Relaxed structures from a DFT study of interstitial Al at the Si core of the basal 90° Shockley partial in SiC (P63mc)

They can include metastable forms and reference structures, such as a clean host or a free molecule. Learned potentials proposed many of the starting structures, and made any amorphous part.

The defect in the perfect supercell (AlC448Si448, net moment 1 μB), relaxed in r2SCAN:
897
Lattice="18.6574 -20.1532 -1.5388 18.6574 20.1532 1.5388 0 0 12.3107" pbc="T T T"
Si 17.752 -17.606 0.018
C 17.761 -15.721 0.004
Si 15.982 -15.104 0.001
Si 21.324 -15.099 0.002
C 15.989 -13.219 0.001
C 21.323 -13.216 0
Si 14.211 -12.591 0
Si 19.545 -12.586 0.001
Si 24.88 -12.589 0.001
C 14.214 -10.698 0
C 19.546 -10.695 0
C 24.877 -10.696 0
Si 10.661 -10.079 0.001
Si 15.991 -10.073 0
Si 21.323 -10.071 0
Si 26.655 -10.075 0
C 10.662 -8.191 0
C 15.992 -8.186 0
C 21.323 -8.185 0
C 26.653 -8.187 0
Si 7.113 -7.571 0
Si 12.439 -7.558 0
Si 17.768 -7.555 0
Si 23.1 -7.555 0
Si 28.43 -7.558 0
C 7.12 -5.677 0
C 12.44 -5.664 0
C 17.769 -5.662 0
C 23.099 -5.662 0
C 28.429 -5.664 0
Si 5.346 -5.072 0
Si 10.664 -5.042 0
Si 15.993 -5.038 0
Si 21.323 -5.038 0
Si 26.652 -5.039 0
Si 31.982 -5.042 0
C 5.363 -3.176 0
C 10.666 -3.152 0
C 15.994 -3.151 0
C 21.323 -3.15 0
C 26.651 -3.151 0
C 31.98 -3.151 0
Si 3.576 -2.651 0.001
Si 8.891 -2.524 0
Si 14.217 -2.52 0
Si 19.546 -2.52 0
Si 24.875 -2.52 0
Si 30.202 -2.521 0
Al 1.777 -1.206 -0.001
C 3.58 -0.592 0
C 8.889 -0.627 0
C 14.217 -0.626 0
C 19.546 -0.626 0
C 24.875 -0.626 0
C 30.201 -0.626 0.001
C 35.482 -0.635 0.001
Si 10.666 -0.001 0
Si 15.994 -0.003 0
Si 21.323 -0.003 0
Si 26.651 -0.002 0
Si 31.973 0.001 0.001
C 18.654 -18.245 1.544
C 15.099 -15.734 1.54
C 20.43 -15.718 1.542
Si 18.65 -15.098 1.543
C 13.324 -13.225 1.539
C 18.655 -13.215 1.54
C 23.99 -13.219 1.54
Si 16.877 -12.587 1.54
Si 22.213 -12.587 1.54
C 11.55 -10.702 1.539
C 16.88 -10.696 1.539
C 22.212 -10.695 1.539
Si 13.325 -10.076 1.539
Si 18.657 -10.071 1.539
Si 23.989 -10.072 1.539
C 7.999 -8.196 1.541
C 13.327 -8.188 1.539
C 18.657 -8.185 1.539
C 23.988 -8.186 1.539
C 29.318 -8.189 1.539
Si 9.775 -7.561 1.54
Si 15.104 -7.556 1.539
Si 20.434 -7.554 1.539
Si 25.765 -7.556 1.539
C 9.777 -5.666 1.54
C 15.105 -5.662 1.539
C 20.434 -5.661 1.539
C 25.764 -5.662 1.539
C 31.094 -5.665 1.539
Si 8.002 -5.046 1.539
Si 13.328 -5.04 1.539
Si 18.657 -5.038 1.539
Si 23.987 -5.038 1.539
Si 29.317 -5.04 1.539
C 8.005 -3.155 1.54
C 13.33 -3.152 1.539
C 18.658 -3.151 1.539
C 23.987 -3.151 1.539
C 29.315 -3.152 1.539
Si 6.233 -2.526 1.544
Si 11.554 -2.521 1.539
Si 16.882 -2.52 1.539
Si 22.211 -2.52 1.539
Si 27.539 -2.52 1.539
Si 32.861 -2.521 1.545
C 6.223 -0.625 1.538
C 11.554 -0.626 1.539
C 16.882 -0.626 1.539
C 22.211 -0.626 1.539
C 27.539 -0.626 1.54
C 32.858 -0.624 1.544
Si 8.008 0 1.539
Si 13.331 -0.002 1.539
Si 18.658 -0.003 1.539
Si 23.987 -0.003 1.539
Si 29.314 -0.001 1.54
C 8.002 1.89 1.539
C 13.329 1.886 1.539
C 18.658 1.885 1.539
C 23.987 1.885 1.539
C 29.315 1.887 1.54
C 34.641 1.894 1.542
Si 4.472 2.548 1.544
Si 9.78 2.518 1.539
Si 15.106 2.515 1.539
Si 20.434 2.515 1.539
Si 25.763 2.516 1.539
Si 31.091 2.519 1.54
C 4.446 4.432 1.538
C 9.775 4.414 1.539
C 15.104 4.41 1.539
C 20.434 4.409 1.539
C 25.764 4.41 1.539
C 31.093 4.414 1.539
Si 8.001 5.043 1.54
Si 13.328 5.035 1.539
Si 18.657 5.031 1.539
Si 23.987 5.032 1.539
Si 29.316 5.036 1.539
C 7.998 6.93 1.539
C 13.326 6.923 1.539
C 18.657 6.919 1.539
C 23.988 6.92 1.539
C 29.318 6.925 1.539
Si 16.88 7.55 1.539
Si 22.211 7.548 1.539
Si 11.55 7.556 1.539
Si 27.541 7.554 1.539
C 16.879 9.444 1.539
C 22.212 9.441 1.539
C 27.542 9.448 1.539
C 11.549 9.45 1.539
Si 13.326 10.072 1.539
Si 18.657 10.063 1.539
Si 23.991 10.061 1.539
C 23.994 11.946 1.539
C 13.325 11.961 1.539
C 18.655 11.951 1.539
Si 15.102 12.589 1.539
Si 20.434 12.578 1.539
C 15.102 14.486 1.539
C 20.434 14.473 1.539
Si 18.633 15.067 1.539
C 18.594 16.94 1.539
Si 16.851 17.601 1.539
Si 18.636 -20.126 1.565
Si 20.423 -17.598 1.56
C 0.88 -0.59 1.559
Si 34.623 0.004 1.554
C 2.675 1.947 1.552
Si 2.764 0.123 1.672
Si 17.762 -17.623 3.085
C 17.763 -15.73 3.08
Si 15.985 -15.108 3.079
Si 21.324 -15.101 3.081
C 15.99 -13.221 3.078
C 21.324 -13.217 3.079
Si 14.212 -12.593 3.078
Si 19.546 -12.586 3.079
Si 24.879 -12.59 3.078
C 14.215 -10.699 3.078
C 19.546 -10.694 3.078
C 24.877 -10.697 3.078
Si 10.661 -10.079 3.079
Si 15.991 -10.073 3.078
Si 21.323 -10.071 3.078
Si 26.654 -10.075 3.078
C 10.663 -8.191 3.079
C 15.992 -8.186 3.078
C 21.323 -8.185 3.078
C 26.653 -8.187 3.078
Si 7.11 -7.564 3.078
Si 12.439 -7.558 3.078
Si 17.769 -7.555 3.078
Si 23.1 -7.555 3.078
Si 28.43 -7.558 3.078
C 7.112 -5.668 3.079
C 12.441 -5.664 3.078
C 17.769 -5.661 3.078
C 23.099 -5.661 3.078
C 28.428 -5.664 3.078
Si 5.333 -5.048 3.077
Si 10.665 -5.041 3.079
Si 15.993 -5.039 3.078
Si 21.323 -5.038 3.078
Si 26.652 -5.039 3.078
Si 31.98 -5.043 3.079
C 5.348 -3.153 3.083
C 10.667 -3.152 3.079
C 15.994 -3.151 3.078
C 21.323 -3.15 3.078
C 26.651 -3.151 3.078
C 31.976 -3.153 3.081
Si 3.569 -2.555 3.098
Si 8.891 -2.523 3.079
Si 14.218 -2.52 3.078
Si 19.546 -2.52 3.078
Si 24.875 -2.52 3.078
Si 30.2 -2.521 3.08
C 3.583 -0.636 3.118
C 8.89 -0.626 3.078
C 14.218 -0.626 3.077
C 19.546 -0.626 3.078
C 24.875 -0.626 3.078
C 30.2 -0.626 3.08
C 35.536 -0.626 3.077
Si 5.359 0.005 3.091
Si 10.667 -0.001 3.078
Si 15.994 -0.003 3.078
Si 21.322 -0.003 3.078
Si 26.65 -0.002 3.078
Si 31.972 0.001 3.083
C 5.339 1.893 3.08
C 10.666 1.887 3.078
C 15.994 1.885 3.078
C 21.323 1.885 3.078
C 26.651 1.886 3.078
C 31.978 1.889 3.08
Si 7.117 2.525 3.08
Si 12.442 2.518 3.078
Si 17.77 2.515 3.078
Si 23.099 2.515 3.078
Si 28.426 2.518 3.078
Si 33.749 2.526 3.082
C 7.11 4.418 3.078
C 12.439 4.412 3.078
C 17.769 4.409 3.078
C 23.099 4.409 3.078
C 28.429 4.412 3.078
Si 5.336 5.048 3.081
Si 10.664 5.037 3.078
Si 15.992 5.032 3.078
Si 21.322 5.031 3.078
Si 26.652 5.034 3.078
Si 31.978 5.04 3.078
C 10.662 6.926 3.078
C 15.991 6.92 3.078
C 21.323 6.918 3.078
C 26.653 6.922 3.078
Si 19.546 7.548 3.078
Si 8.887 7.56 3.078
Si 14.215 7.553 3.078
Si 24.877 7.55 3.079
Si 30.205 7.557 3.078
C 14.213 9.447 3.078
C 19.546 9.441 3.078
C 24.878 9.443 3.079
C 8.885 9.454 3.078
Si 10.662 10.076 3.078
Si 15.99 10.067 3.078
Si 21.324 10.063 3.078
Si 26.654 10.069 3.079
C 15.988 11.954 3.079
C 21.324 11.95 3.079
Si 12.438 12.593 3.078
Si 17.766 12.575 3.083
Si 23.107 12.574 3.077
C 17.762 14.465 3.089
C 23.114 14.464 3.076
Si 15.989 15.106 3.079
Si 21.335 15.062 3.098
C 21.356 16.933 3.133
C 15.977 17 3.087
Si 19.537 17.506 3.099
Si 18.651 -20.149 4.617
C 18.656 -18.26 4.617
Si 20.43 -17.623 4.616
C 15.099 -15.736 4.616
C 20.432 -15.731 4.616
Si 18.653 -15.105 4.616
C 13.325 -13.226 4.617
C 18.657 -13.219 4.616
C 23.989 -13.222 4.616
Si 16.878 -12.589 4.617
Si 22.214 -12.586 4.616
C 11.55 -10.702 4.617
C 16.88 -10.697 4.617
C 22.212 -10.695 4.617
Si 13.326 -10.076 4.617
Si 18.657 -10.071 4.617
Si 23.989 -10.072 4.617
C 7.998 -8.193 4.617
C 13.327 -8.188 4.617
C 18.657 -8.185 4.617
C 23.988 -8.185 4.617
C 29.317 -8.19 4.617
Si 9.775 -7.56 4.617
Si 15.104 -7.556 4.617
Si 20.434 -7.554 4.617
Si 25.765 -7.556 4.617
C 9.776 -5.666 4.617
C 15.105 -5.662 4.617
C 20.434 -5.661 4.616
C 25.764 -5.662 4.616
C 31.091 -5.666 4.617
Si 8 -5.044 4.617
Si 13.329 -5.04 4.617
Si 18.658 -5.038 4.616
Si 23.987 -5.038 4.616
Si 29.315 -5.041 4.617
C 8.005 -3.154 4.619
C 13.331 -3.152 4.617
C 18.658 -3.151 4.617
C 23.987 -3.151 4.617
C 29.313 -3.152 4.618
Si 6.233 -2.522 4.62
Si 11.556 -2.521 4.617
Si 16.882 -2.52 4.617
Si 22.21 -2.52 4.617
Si 27.538 -2.52 4.617
Si 32.866 -2.522 4.618
C 0.892 -0.624 4.613
C 6.236 -0.625 4.623
C 11.555 -0.626 4.616
C 16.882 -0.626 4.617
C 22.21 -0.626 4.617
C 27.538 -0.626 4.618
C 32.87 -0.625 4.617
Si 2.67 0.005 4.637
Si 8.011 0 4.62
Si 13.331 -0.002 4.616
Si 18.658 -0.003 4.617
Si 23.987 -0.003 4.617
Si 29.314 -0.001 4.618
Si 34.645 0.001 4.621
C 2.667 1.894 4.618
C 8.003 1.889 4.617
C 13.33 1.886 4.616
C 18.658 1.885 4.617
C 23.987 1.885 4.617
C 29.314 1.887 4.618
C 34.645 1.891 4.618
Si 4.449 2.524 4.619
Si 9.78 2.519 4.617
Si 15.106 2.516 4.616
Si 20.434 2.515 4.617
Si 25.763 2.516 4.617
Si 31.09 2.519 4.618
C 4.441 4.419 4.616
C 9.775 4.414 4.616
C 15.104 4.41 4.616
C 20.434 4.408 4.617
C 25.764 4.41 4.617
C 31.092 4.414 4.617
Si 8 5.041 4.617
Si 13.328 5.035 4.616
Si 18.657 5.031 4.617
Si 23.987 5.032 4.617
Si 29.315 5.037 4.617
C 7.997 6.929 4.617
C 13.327 6.923 4.617
C 18.657 6.919 4.617
C 23.988 6.92 4.617
C 29.318 6.925 4.617
Si 16.879 7.549 4.617
Si 22.211 7.549 4.617
Si 11.551 7.556 4.617
Si 27.541 7.554 4.617
C 16.878 9.442 4.617
C 22.212 9.442 4.617
C 27.543 9.448 4.618
C 11.549 9.45 4.617
Si 13.326 10.072 4.617
Si 18.656 10.06 4.618
Si 23.99 10.066 4.618
C 18.654 11.945 4.62
C 13.325 11.961 4.617
C 23.991 11.954 4.619
Si 15.101 12.589 4.617
Si 20.43 12.573 4.621
C 15.099 14.485 4.618
C 20.424 14.462 4.626
Si 18.649 15.08 4.628
C 18.64 16.976 4.642
Si 16.868 17.626 4.621
Si 17.761 -17.623 6.148
C 17.763 -15.73 6.152
Si 15.985 -15.108 6.153
Si 21.324 -15.101 6.151
C 15.99 -13.221 6.155
C 21.324 -13.217 6.154
Si 14.212 -12.593 6.155
Si 19.546 -12.586 6.154
Si 24.879 -12.59 6.154
C 14.215 -10.699 6.156
C 19.546 -10.694 6.155
C 24.877 -10.697 6.155
Si 10.661 -10.079 6.156
Si 15.991 -10.073 6.155
Si 21.323 -10.071 6.155
Si 26.654 -10.075 6.155
C 10.663 -8.191 6.156
C 15.992 -8.186 6.155
C 21.323 -8.185 6.155
C 26.653 -8.188 6.155
Si 7.108 -7.562 6.156
Si 12.439 -7.558 6.155
Si 17.769 -7.555 6.155
Si 23.1 -7.555 6.155
Si 28.429 -7.558 6.155
C 7.109 -5.666 6.155
C 12.441 -5.664 6.155
C 17.77 -5.662 6.155
C 23.099 -5.661 6.155
C 28.428 -5.664 6.155
Si 5.332 -5.044 6.155
Si 10.665 -5.041 6.155
Si 15.993 -5.039 6.155
Si 21.323 -5.038 6.155
Si 26.651 -5.039 6.155
Si 31.979 -5.042 6.155
C 5.335 -3.151 6.155
C 10.669 -3.152 6.155
C 15.994 -3.151 6.155
C 21.323 -3.15 6.155
C 26.65 -3.151 6.156
C 31.978 -3.152 6.156
Si 3.555 -2.525 6.156
Si 8.895 -2.522 6.155
Si 14.218 -2.52 6.155
Si 19.546 -2.52 6.155
Si 24.874 -2.52 6.156
Si 30.201 -2.521 6.156
C 3.562 -0.626 6.156
C 8.896 -0.627 6.155
C 14.218 -0.626 6.155
C 19.546 -0.626 6.155
C 24.874 -0.626 6.156
C 30.204 -0.626 6.156
C 35.537 -0.627 6.156
Si 5.341 0.003 6.155
Si 10.67 -0.001 6.155
Si 15.994 -0.003 6.155
Si 21.322 -0.003 6.156
Si 26.649 -0.002 6.156
Si 31.978 0 6.156
C 5.336 1.89 6.155
C 10.668 1.887 6.155
C 15.994 1.885 6.155
C 21.323 1.885 6.155
C 26.651 1.886 6.156
C 31.979 1.888 6.156
Si 7.114 2.522 6.155
Si 12.443 2.518 6.155
Si 17.77 2.515 6.155
Si 23.099 2.515 6.156
Si 28.425 2.518 6.156
Si 33.752 2.523 6.156
C 7.109 4.416 6.155
C 12.44 4.412 6.155
C 17.769 4.409 6.155
C 23.099 4.409 6.155
C 28.428 4.412 6.156
Si 5.333 5.043 6.155
Si 10.664 5.037 6.155
Si 15.992 5.032 6.155
Si 21.322 5.031 6.155
Si 26.651 5.034 6.156
Si 31.979 5.039 6.155
C 10.662 6.926 6.155
C 15.991 6.92 6.156
C 21.323 6.918 6.156
C 26.653 6.922 6.156
Si 19.546 7.548 6.156
Si 8.887 7.559 6.155
Si 14.215 7.553 6.155
Si 24.876 7.551 6.156
Si 30.205 7.557 6.156
C 14.214 9.447 6.156
C 19.547 9.441 6.156
C 24.878 9.445 6.157
C 8.885 9.453 6.155
Si 10.662 10.075 6.155
Si 15.991 10.068 6.156
Si 21.324 10.064 6.157
Si 26.654 10.072 6.156
C 15.989 11.956 6.156
C 21.324 11.952 6.158
Si 12.436 12.593 6.156
Si 17.766 12.579 6.158
Si 23.1 12.587 6.155
C 17.761 14.474 6.162
C 23.1 14.485 6.155
Si 15.986 15.106 6.158
Si 21.321 15.102 6.154
C 15.985 16.998 6.158
C 21.32 16.997 6.165
Si 19.546 17.626 6.163
Si 18.636 -20.126 7.669
C 18.654 -18.245 7.689
Si 20.423 -17.597 7.674
C 15.099 -15.734 7.693
C 20.43 -15.717 7.689
Si 18.651 -15.098 7.689
C 13.325 -13.225 7.694
C 18.655 -13.215 7.693
C 23.99 -13.219 7.693
Si 16.877 -12.587 7.694
Si 22.213 -12.587 7.693
C 11.55 -10.702 7.694
C 16.88 -10.696 7.694
C 22.212 -10.695 7.694
Si 13.326 -10.076 7.694
Si 18.657 -10.071 7.694
Si 23.989 -10.072 7.694
C 7.998 -8.193 7.694
C 13.327 -8.188 7.694
C 18.657 -8.185 7.694
C 23.988 -8.186 7.694
C 29.317 -8.19 7.694
Si 9.775 -7.56 7.694
Si 15.104 -7.556 7.694
Si 20.434 -7.554 7.694
Si 25.765 -7.556 7.694
C 9.776 -5.666 7.694
C 15.105 -5.662 7.694
C 20.434 -5.661 7.694
C 25.764 -5.662 7.694
C 31.091 -5.666 7.694
Si 8 -5.044 7.693
Si 13.329 -5.04 7.694
Si 18.658 -5.038 7.694
Si 23.987 -5.038 7.694
Si 29.315 -5.041 7.694
C 8.005 -3.154 7.692
C 13.331 -3.152 7.694
C 18.658 -3.151 7.694
C 23.987 -3.151 7.694
C 29.313 -3.152 7.694
Si 6.233 -2.522 7.691
Si 11.556 -2.521 7.694
Si 16.882 -2.52 7.694
Si 22.21 -2.52 7.694
Si 27.538 -2.52 7.694
Si 32.866 -2.522 7.693
C 0.893 -0.624 7.699
C 6.236 -0.625 7.688
C 11.555 -0.626 7.695
C 16.882 -0.626 7.694
C 22.21 -0.626 7.694
C 27.538 -0.626 7.694
C 32.87 -0.625 7.695
Si 2.67 0.004 7.674
Si 8.012 0 7.691
Si 13.331 -0.002 7.695
Si 18.658 -0.003 7.694
Si 23.987 -0.003 7.694
Si 29.314 -0.001 7.693
Si 34.645 0.001 7.691
C 2.667 1.895 7.693
C 8.003 1.889 7.693
C 13.33 1.886 7.694
C 18.658 1.885 7.694
C 23.987 1.885 7.694
C 29.314 1.887 7.694
C 34.645 1.891 7.694
Si 4.449 2.524 7.691
Si 9.78 2.518 7.693
Si 15.106 2.515 7.694
Si 20.434 2.515 7.694
Si 25.763 2.516 7.694
Si 31.09 2.519 7.694
C 4.441 4.419 7.694
C 9.775 4.414 7.693
C 15.104 4.41 7.694
C 20.434 4.408 7.694
C 25.764 4.41 7.694
C 31.092 4.414 7.694
Si 8 5.041 7.693
Si 13.328 5.035 7.694
Si 18.657 5.031 7.694
Si 23.987 5.032 7.694
Si 29.315 5.037 7.694
C 7.997 6.929 7.694
C 13.327 6.923 7.694
C 18.657 6.919 7.694
C 23.988 6.92 7.694
C 29.317 6.925 7.694
Si 22.212 7.549 7.694
Si 11.551 7.556 7.694
Si 16.88 7.55 7.694
Si 27.541 7.554 7.694
C 16.88 9.444 7.694
C 22.213 9.442 7.694
C 27.543 9.449 7.694
C 11.549 9.45 7.694
Si 13.326 10.072 7.694
Si 18.658 10.064 7.694
Si 23.989 10.069 7.694
C 13.324 11.961 7.694
C 18.658 11.951 7.694
C 23.989 11.959 7.694
Si 15.1 12.589 7.694
Si 20.433 12.585 7.694
C 15.097 14.484 7.694
C 20.432 14.481 7.694
Si 18.653 15.104 7.694
C 18.654 16.998 7.695
Si 16.875 17.626 7.695
Si 17.753 -17.605 9.215
C 17.761 -15.721 9.228
Si 15.982 -15.104 9.231
Si 21.324 -15.099 9.229
C 15.989 -13.219 9.233
C 21.323 -13.216 9.233
Si 14.211 -12.591 9.233
Si 19.545 -12.586 9.232
Si 24.879 -12.589 9.232
C 14.214 -10.698 9.233
C 19.546 -10.695 9.233
C 24.877 -10.696 9.233
Si 10.661 -10.079 9.233
Si 15.991 -10.073 9.233
Si 21.323 -10.071 9.233
Si 26.655 -10.075 9.233
C 10.663 -8.191 9.233
C 15.992 -8.186 9.233
C 21.323 -8.185 9.233
C 26.653 -8.187 9.233
Si 7.11 -7.564 9.233
Si 12.439 -7.558 9.233
Si 17.769 -7.555 9.233
Si 23.1 -7.555 9.233
Si 28.43 -7.558 9.233
C 7.112 -5.668 9.232
C 12.441 -5.664 9.233
C 17.769 -5.662 9.233
C 23.099 -5.662 9.233
C 28.428 -5.664 9.233
Si 5.333 -5.047 9.234
Si 10.665 -5.041 9.232
Si 15.993 -5.039 9.233
Si 21.323 -5.038 9.233
Si 26.652 -5.039 9.233
Si 31.98 -5.043 9.232
C 5.348 -3.153 9.228
C 10.667 -3.152 9.232
C 15.994 -3.151 9.233
C 21.323 -3.15 9.233
C 26.651 -3.151 9.233
C 31.976 -3.153 9.231
Si 3.569 -2.554 9.214
Si 8.891 -2.523 9.232
Si 14.218 -2.52 9.233
Si 19.546 -2.52 9.233
Si 24.875 -2.52 9.233
Si 30.2 -2.521 9.232
C 3.584 -0.636 9.193
C 8.89 -0.626 9.233
C 14.218 -0.626 9.233
C 19.546 -0.626 9.233
C 24.875 -0.626 9.233
C 30.2 -0.626 9.232
C 35.536 -0.626 9.236
Si 5.36 0.006 9.221
Si 10.667 -0.001 9.233
Si 15.994 -0.003 9.233
Si 21.322 -0.003 9.233
Si 26.65 -0.002 9.233
Si 31.972 0.001 9.229
C 5.34 1.894 9.23
C 10.666 1.887 9.233
C 15.994 1.885 9.233
C 21.323 1.884 9.233
C 26.651 1.886 9.233
C 31.978 1.889 9.232
Si 7.118 2.525 9.23
Si 12.442 2.518 9.233
Si 17.77 2.515 9.233
Si 23.099 2.515 9.233
Si 28.426 2.518 9.233
Si 33.749 2.525 9.229
C 7.11 4.418 9.232
C 12.439 4.412 9.233
C 17.769 4.409 9.233
C 23.099 4.409 9.233
C 28.428 4.412 9.233
Si 5.336 5.048 9.229
Si 10.664 5.037 9.232
Si 15.992 5.033 9.233
Si 21.322 5.031 9.233
Si 26.651 5.034 9.233
Si 31.978 5.04 9.232
C 10.662 6.926 9.233
C 15.991 6.92 9.233
C 21.323 6.918 9.233
C 26.653 6.922 9.233
Si 19.546 7.548 9.233
Si 8.887 7.56 9.232
Si 14.215 7.553 9.233
Si 24.876 7.551 9.233
Si 30.205 7.557 9.233
C 14.213 9.447 9.233
C 19.547 9.441 9.232
C 24.878 9.445 9.232
C 8.885 9.453 9.233
Si 10.662 10.075 9.233
Si 15.991 10.068 9.233
Si 21.324 10.064 9.232
Si 26.654 10.072 9.233
C 15.989 11.956 9.233
C 21.324 11.952 9.231
Si 12.436 12.593 9.233
Si 17.766 12.579 9.23
Si 23.1 12.587 9.233
C 17.761 14.474 9.226
C 23.1 14.485 9.234
Si 15.986 15.106 9.231
Si 21.321 15.103 9.234
C 15.985 16.998 9.231
C 21.32 16.997 9.224
Si 19.546 17.626 9.226
Si 2.767 0.124 10.639
C 18.64 16.976 10.747
C 18.639 -18.205 10.772
Si 20.428 -17.604 10.771
C 15.1 -15.733 10.772
C 20.432 -15.724 10.771
Si 18.65 -15.101 10.771
C 13.324 -13.225 10.772
C 18.656 -13.218 10.772
C 23.99 -13.217 10.772
Si 16.877 -12.588 10.772
Si 22.213 -12.585 10.772
C 11.549 -10.702 10.772
C 16.88 -10.696 10.772
C 22.212 -10.694 10.772
Si 13.325 -10.075 10.772
Si 18.657 -10.071 10.772
Si 23.989 -10.072 10.772
C 7.999 -8.196 10.77
C 13.327 -8.188 10.772
C 18.657 -8.185 10.772
C 23.988 -8.186 10.772
C 29.318 -8.189 10.772
Si 9.775 -7.561 10.771
Si 15.103 -7.556 10.772
Si 20.434 -7.554 10.772
Si 25.765 -7.556 10.772
C 9.777 -5.666 10.771
C 15.105 -5.662 10.772
C 20.434 -5.661 10.772
C 25.764 -5.662 10.772
C 31.094 -5.665 10.772
Si 8.002 -5.046 10.771
Si 13.328 -5.04 10.772
Si 18.657 -5.038 10.772
Si 23.987 -5.038 10.772
Si 29.317 -5.04 10.772
C 8.005 -3.155 10.771
C 13.329 -3.152 10.772
C 18.658 -3.151 10.772
C 23.987 -3.151 10.772
C 29.315 -3.152 10.772
Si 6.233 -2.526 10.767
Si 11.554 -2.521 10.772
Si 16.882 -2.52 10.772
Si 22.211 -2.52 10.772
Si 27.539 -2.52 10.772
Si 32.861 -2.521 10.767
C 0.88 -0.59 10.753
C 6.224 -0.625 10.773
C 11.554 -0.626 10.772
C 16.882 -0.626 10.772
C 22.211 -0.626 10.772
C 27.539 -0.626 10.772
C 32.858 -0.624 10.768
Si 8.008 0 10.772
Si 13.331 -0.002 10.772
Si 18.658 -0.003 10.772
Si 23.987 -0.003 10.772
Si 29.314 -0.001 10.772
Si 34.623 0.004 10.758
C 2.675 1.947 10.758
C 8.002 1.89 10.771
C 13.329 1.886 10.772
C 18.658 1.885 10.772
C 23.987 1.885 10.772
C 29.315 1.887 10.772
C 34.642 1.894 10.77
Si 4.472 2.547 10.766
Si 9.78 2.519 10.771
Si 15.106 2.515 10.772
Si 20.434 2.515 10.772
Si 25.764 2.516 10.772
Si 31.091 2.518 10.772
C 4.447 4.432 10.77
C 9.775 4.414 10.771
C 15.104 4.41 10.772
C 20.434 4.408 10.772
C 25.764 4.41 10.772
C 31.093 4.414 10.772
Si 8.001 5.043 10.77
Si 13.328 5.035 10.772
Si 18.657 5.031 10.772
Si 23.987 5.032 10.772
Si 29.316 5.036 10.772
C 7.998 6.93 10.771
C 13.326 6.923 10.772
C 18.657 6.919 10.772
C 23.988 6.92 10.771
C 29.318 6.925 10.772
Si 16.879 7.549 10.772
Si 22.211 7.549 10.772
Si 11.55 7.556 10.772
Si 27.541 7.554 10.772
C 16.878 9.442 10.772
C 22.212 9.443 10.771
C 27.543 9.448 10.771
C 11.549 9.45 10.772
Si 13.326 10.072 10.772
Si 18.656 10.06 10.771
Si 23.99 10.066 10.771
C 18.654 11.945 10.769
C 13.325 11.961 10.772
C 23.991 11.954 10.77
Si 15.101 12.589 10.771
Si 20.43 12.573 10.768
C 15.099 14.485 10.771
C 20.424 14.463 10.762
Si 18.649 15.08 10.761
Si 16.868 17.626 10.768
Si 5.366 0.028 12.31
Si 37.143 0.128 12.314
C 5.341 1.909 12.311
C 10.665 1.887 12.311
C 15.993 1.885 12.311
C 21.323 1.885 12.311
C 26.651 1.886 12.311
C 31.979 1.889 12.311
Si 7.122 2.532 12.311
Si 12.442 2.518 12.31
Si 17.77 2.515 12.311
Si 23.099 2.515 12.311
Si 28.427 2.518 12.311
Si 33.75 2.527 12.311
C 7.112 4.423 12.31
C 12.439 4.412 12.31
C 17.769 4.409 12.311
C 23.099 4.409 12.311
C 28.429 4.412 12.311
Si 10.664 5.037 12.31
Si 15.992 5.032 12.311
Si 21.322 5.031 12.31
Si 26.652 5.034 12.311
Si 31.979 5.04 12.311
Si 5.338 5.053 12.31
C 10.662 6.926 12.311
C 15.991 6.92 12.311
C 21.323 6.919 12.31
C 26.654 6.922 12.311
Si 19.546 7.548 12.311
Si 8.886 7.56 12.31
Si 14.215 7.553 12.311
Si 24.877 7.55 12.31
Si 30.205 7.557 12.311
C 14.213 9.447 12.311
C 19.546 9.441 12.311
C 24.879 9.443 12.31
C 8.885 9.454 12.311
Si 10.662 10.076 12.311
Si 15.99 10.067 12.311
Si 21.324 10.063 12.311
Si 26.654 10.069 12.31
C 15.988 11.955 12.31
C 21.324 11.95 12.309
Si 12.437 12.593 12.311
Si 17.766 12.575 12.306
Si 23.107 12.574 12.312
C 17.762 14.465 12.299
C 23.114 14.464 12.313
Si 15.989 15.105 12.31
Si 21.335 15.063 12.291
C 21.355 16.934 12.257
C 15.977 17 12.302
Si 19.535 17.506 12.29
